Relaxed structures from a DFT study of the reaction SnCl2(g) + H* → SnHCl2* (insertion in a surface bond) at a surface Si atom on H-covered Si(110)

They can include metastable forms, forms that only their symmetry keeps from distorting, and reference structures, such as a clean host or a free molecule. Many lattices were held, and may come from another functional. Learned potentials proposed many of the starting structures, and made any amorphous part.

A slab (2 Cl, 24 H, 60 Si and 1 Sn atoms), relaxed in r2SCAN+rVV10 with the first 24 atoms held:
87
Lattice="11.5311 0 0 0 10.8716 0 0 0 25" pbc="T T F"
H 0 0.499 6
H 3.844 0.499 6
H 7.687 0.499 6
H 1.922 3.578 6
H 5.766 3.578 6
H 9.609 3.578 6
H 0 5.934 6
H 3.844 5.934 6
H 7.687 5.934 6
H 1.922 9.014 6
H 5.766 9.014 6
H 9.609 9.014 6
Si 0 1.359 7.217
Si 3.844 1.359 7.217
Si 7.687 1.359 7.217
Si 1.922 2.718 7.217
Si 5.766 2.718 7.217
Si 9.609 2.718 7.217
Si 0 6.795 7.217
Si 3.844 6.795 7.217
Si 7.687 6.795 7.217
Si 1.922 8.154 7.217
Si 5.766 8.154 7.217
Si 9.609 8.154 7.217
Si 1.922 4.077 9.129
Si 5.765 4.08 9.122
Si 9.609 4.077 9.129
Si 0 5.436 9.13
Si 3.843 5.436 9.127
Si 7.688 5.436 9.127
Si 1.921 9.514 9.127
Si 5.766 9.513 9.131
Si 9.61 9.514 9.127
Si 0 10.87 9.127
Si 3.844 10.869 9.128
Si 7.687 10.87 9.128
Si -0.001 1.356 11.046
Si 3.844 1.355 11.048
Si 7.687 1.355 11.046
Si 1.921 2.713 11.044
Si 5.766 2.711 11.031
Si 9.609 2.714 11.045
Si 3.843 6.801 11.039
Si 7.688 6.8 11.04
Si 11.528 6.797 11.047
Si 1.919 8.156 11.044
Si 9.608 8.16 11.047
Si 5.766 8.158 11.054
Si 5.766 4.1 12.924
Si 7.683 0.005 12.973
Si 11.53 0.002 12.968
Si 1.919 4.077 12.957
Si 9.609 4.07 12.963
Si 3.835 5.442 12.952
Si 7.697 5.442 12.955
Si 11.527 5.435 12.964
Si 1.919 9.512 12.967
Si 5.77 9.498 12.99
Si 9.607 9.516 12.97
Si 3.848 10.861 12.966
Si 5.768 2.692 14.794
Si 3.835 1.372 14.87
Si 7.7 1.371 14.895
Si 11.528 1.371 14.878
Si 1.916 2.717 14.871
Si 9.614 2.724 14.89
Si 3.837 6.791 14.87
Si 7.697 6.785 14.878
Si 11.528 6.801 14.873
Si 1.921 8.138 14.871
Si 5.77 8.118 14.903
Si 9.606 8.141 14.875
H 5.738 3.65 15.988
H 0.007 0.499 16.092
H 3.874 0.52 16.099
H 7.654 0.485 16.092
H 1.927 3.592 16.084
H 9.623 3.607 16.091
H 0 5.927 16.085
H 3.798 5.888 16.059
H 7.733 5.881 16.064
H 1.927 9.009 16.085
H 5.765 8.993 16.113
H 9.604 9.011 16.089
Sn 5.254 3.624 18.198
Cl 7.467 2.726 18.434
Cl 5.865 5.939 18.358

A slab (2 Cl, 24 H, 60 Si and 1 Sn atoms), relaxed in r2SCAN+rVV10 with the first 24 atoms held:
87
Lattice="11.5311 0 0 0 10.8716 0 0 0 25" pbc="T T F"
H 0 0.499 6
H 3.844 0.499 6
H 7.687 0.499 6
H 1.922 3.578 6
H 5.766 3.578 6
H 9.609 3.578 6
H 0 5.934 6
H 3.844 5.934 6
H 7.687 5.934 6
H 1.922 9.014 6
H 5.766 9.014 6
H 9.609 9.014 6
Si 0 1.359 7.217
Si 3.844 1.359 7.217
Si 7.687 1.359 7.217
Si 1.922 2.718 7.217
Si 5.766 2.718 7.217
Si 9.609 2.718 7.217
Si 0 6.795 7.217
Si 3.844 6.795 7.217
Si 7.687 6.795 7.217
Si 1.922 8.154 7.217
Si 5.766 8.154 7.217
Si 9.609 8.154 7.217
Si 3.845 -0.001 9.128
Si 7.686 -0.001 9.129
Si 1.923 4.078 9.126
Si 5.766 4.077 9.132
Si 9.608 4.078 9.125
Si 0 5.434 9.128
Si 3.845 5.434 9.126
Si 7.687 5.434 9.126
Si 1.923 9.514 9.127
Si 5.765 9.513 9.13
Si 9.608 9.514 9.127
Si 0 10.869 9.126
Si -0.001 1.359 11.04
Si 3.845 1.358 11.048
Si 7.685 1.358 11.048
Si 1.922 2.714 11.039
Si 9.608 2.714 11.037
Si 0 6.795 11.045
Si 3.844 6.797 11.04
Si 7.686 6.797 11.04
Si 1.921 8.153 11.042
Si 9.609 8.153 11.043
Si 5.765 2.718 11.056
Si 5.766 8.156 11.052
Si -0.001 0.004 12.958
Si 7.686 0 12.969
Si 1.917 4.068 12.957
Si 5.764 4.096 12.973
Si 9.613 4.069 12.954
Si 0 5.433 12.96
Si 3.831 5.437 12.955
Si 7.697 5.436 12.956
Si 1.918 9.516 12.957
Si 5.765 9.505 12.982
Si 9.611 9.516 12.959
Si 3.844 10.87 12.966
Si 0 1.365 14.871
Si 3.829 1.361 14.884
Si 7.702 1.367 14.884
Si 1.914 2.714 14.875
Si 5.764 2.69 14.86
Si 9.619 2.718 14.872
Si 3.821 6.806 14.859
Si 7.703 6.803 14.861
Si 11.53 6.8 14.871
Si 5.763 8.123 14.893
Si 1.909 8.154 14.865
Si 9.617 8.151 14.867
H 3.854 0.483 16.088
H 7.678 0.493 16.092
H 11.528 0.49 16.082
H 1.902 3.606 16.071
H 9.637 3.614 16.063
H 0.001 5.934 16.088
H 3.765 5.915 16.059
H 7.753 5.911 16.061
H 1.919 9.021 16.082
H 5.764 8.989 16.11
H 9.609 9.018 16.083
Sn 5.76 3.856 17.186
H 5.722 5.511 17.608
Cl 7.639 3.011 18.326
Cl 3.943 2.92 18.354

A slab (2 Cl, 24 H, 60 Si and 1 Sn atoms), relaxed in r2SCAN+rVV10 with the first 24 atoms held:
87
Lattice="11.5311 0 0 0 10.8716 0 0 0 25" pbc="T T F"
H 0 0.499 6
H 3.844 0.499 6
H 7.687 0.499 6
H 1.922 3.578 6
H 5.766 3.578 6
H 9.609 3.578 6
H 0 5.934 6
H 3.844 5.934 6
H 7.687 5.934 6
H 1.922 9.014 6
H 5.766 9.014 6
H 9.609 9.014 6
Si 0 1.359 7.217
Si 3.844 1.359 7.217
Si 7.687 1.359 7.217
Si 1.922 2.718 7.217
Si 5.766 2.718 7.217
Si 9.609 2.718 7.217
Si 0 6.795 7.217
Si 3.844 6.795 7.217
Si 7.687 6.795 7.217
Si 1.922 8.154 7.217
Si 5.766 8.154 7.217
Si 9.609 8.154 7.217
Si 1.922 4.078 9.128
Si 5.766 4.081 9.122
Si 9.61 4.078 9.128
Si 0.001 5.436 9.129
Si 3.844 5.436 9.128
Si 7.689 5.436 9.128
Si 1.921 9.513 9.128
Si 5.765 9.512 9.13
Si 9.61 9.513 9.128
Si 0 10.87 9.128
Si 3.843 10.869 9.128
Si 7.688 10.868 9.127
Si 0.001 1.355 11.047
Si 3.843 1.355 11.045
Si 7.69 1.355 11.044
Si 1.922 2.714 11.042
Si 5.766 2.709 11.027
Si 9.611 2.713 11.041
Si 0.001 6.796 11.049
Si 3.844 6.798 11.045
Si 7.688 6.799 11.044
Si 1.922 8.157 11.048
Si 9.61 8.156 11.048
Si 5.766 8.159 11.053
Si 5.767 4.081 12.929
Si 0.002 0.002 12.971
Si 3.846 0.011 12.974
Si 7.688 0.01 12.972
Si 1.921 4.067 12.962
Si 9.613 4.066 12.961
Si 0.001 5.43 12.963
Si 3.839 5.43 12.956
Si 7.695 5.43 12.956
Si 1.926 9.515 12.969
Si 5.767 9.518 12.976
Si 9.609 9.516 12.968
Si 5.769 2.676 14.803
Si 0.002 1.368 14.882
Si 3.829 1.37 14.903
Si 7.707 1.367 14.9
Si 1.915 2.722 14.889
Si 9.62 2.72 14.887
Si 0.001 6.795 14.873
Si 3.844 6.796 14.866
Si 7.691 6.798 14.864
Si 1.922 8.137 14.872
Si 5.767 8.138 14.882
Si 9.613 8.141 14.873
H 5.775 3.68 15.966
H 0.002 0.492 16.092
H 3.864 0.474 16.092
H 7.672 0.467 16.086
H 1.899 3.616 16.082
H 9.634 3.614 16.081
H 0 5.927 16.089
H 3.839 5.913 16.077
H 7.698 5.916 16.075
H 1.928 9.003 16.089
H 5.766 9 16.102
H 9.606 9.006 16.09
Sn 5.797 4.251 18.076
Cl 3.978 2.714 18.386
Cl 7.582 2.672 18.375

A slab (2 Cl, 24 H, 60 Si and 1 Sn atoms), relaxed in r2SCAN+rVV10 with the first 24 atoms held:
87
Lattice="11.5311 0 0 0 10.8716 0 0 0 25" pbc="T T F"
H 0 0.499 6
H 3.844 0.499 6
H 7.687 0.499 6
H 1.922 3.578 6
H 5.766 3.578 6
H 9.609 3.578 6
H 0 5.934 6
H 3.844 5.934 6
H 7.687 5.934 6
H 1.922 9.014 6
H 5.766 9.014 6
H 9.609 9.014 6
Si 0 1.359 7.217
Si 3.844 1.359 7.217
Si 7.687 1.359 7.217
Si 1.922 2.718 7.217
Si 5.766 2.718 7.217
Si 9.609 2.718 7.217
Si 0 6.795 7.217
Si 3.844 6.795 7.217
Si 7.687 6.795 7.217
Si 1.922 8.154 7.217
Si 5.766 8.154 7.217
Si 9.609 8.154 7.217
Si 0 -0.001 9.127
Si 1.922 4.078 9.129
Si 5.766 4.081 9.123
Si 9.609 4.077 9.129
Si -0.001 5.436 9.13
Si 3.843 5.436 9.127
Si 7.688 5.436 9.127
Si 1.921 9.514 9.127
Si 5.766 9.513 9.131
Si 9.61 9.514 9.127
Si 3.844 10.869 9.128
Si 7.688 10.869 9.128
Si 0 1.357 11.045
Si 3.844 1.355 11.048
Si 7.688 1.355 11.046
Si 1.921 2.713 11.044
Si 5.766 2.711 11.031
Si 9.61 2.714 11.044
Si 3.844 6.802 11.038
Si 7.689 6.799 11.041
Si 11.529 6.797 11.047
Si 1.92 8.156 11.044
Si 9.609 8.16 11.047
Si 5.768 8.158 11.054
Si 5.767 4.099 12.925
Si 0 0.002 12.966
Si 7.684 0.005 12.973
Si 1.921 4.079 12.957
Si 9.61 4.069 12.963
Si 3.837 5.443 12.952
Si 7.698 5.442 12.957
Si 11.528 5.435 12.965
Si 1.92 9.512 12.966
Si 5.771 9.498 12.99
Si 9.608 9.516 12.97
Si 3.849 10.861 12.966
Si 5.771 2.69 14.796
Si 0.002 1.369 14.876
Si 3.836 1.37 14.87
Si 7.704 1.371 14.895
Si 1.92 2.717 14.869
Si 9.618 2.722 14.89
Si 3.837 6.792 14.871
Si 7.697 6.785 14.881
Si 11.529 6.802 14.875
Si 1.921 8.14 14.871
Si 5.77 8.119 14.905
Si 9.607 8.142 14.874
H 5.741 3.648 15.989
H 0.018 0.494 16.087
H 3.871 0.517 16.098
H 7.659 0.485 16.092
H 1.931 3.59 16.084
H 9.631 3.607 16.09
H 3.796 5.887 16.057
H 7.732 5.883 16.069
H 11.53 5.929 16.087
H 1.926 9.011 16.085
H 5.765 8.996 16.113
H 9.605 9.012 16.089
Sn 5.255 3.593 18.2
Cl 5.809 5.922 18.345
Cl 7.487 2.75 18.439
